Relaxed crystal structures

ZnSn2O5 (Cmcm), relaxed in r2SCAN:
{"group": "Cmcm", "cell": {"a": 3.937, "b": 10.326, "c": 10.28}, "sites": [["Zn", "4c", 0, 0.1823, 0.25], ["Sn", "8f", 0, 0.1368, 0.567], ["O", "4c", 0, 0.7752, 0.25], ["O", "8f", 0, 0.0513, 0.1135], ["O", "8f", 0, 0.3076, 0.06]]}

Sc2SnO5 (Cmcm), relaxed in r2SCAN:
{"group": "Cmcm", "cell": {"a": 3.934, "b": 10.422, "c": 10.427}, "sites": [["Sn", "4c", 0, 0.1821, 0.25], ["Sc", "8f", 0, 0.1385, 0.5626], ["O", "4c", 0, 0.748, 0.25], ["O", "8f", 0, 0.0464, 0.1142], ["O", "8f", 0, 0.3001, 0.0824]]}
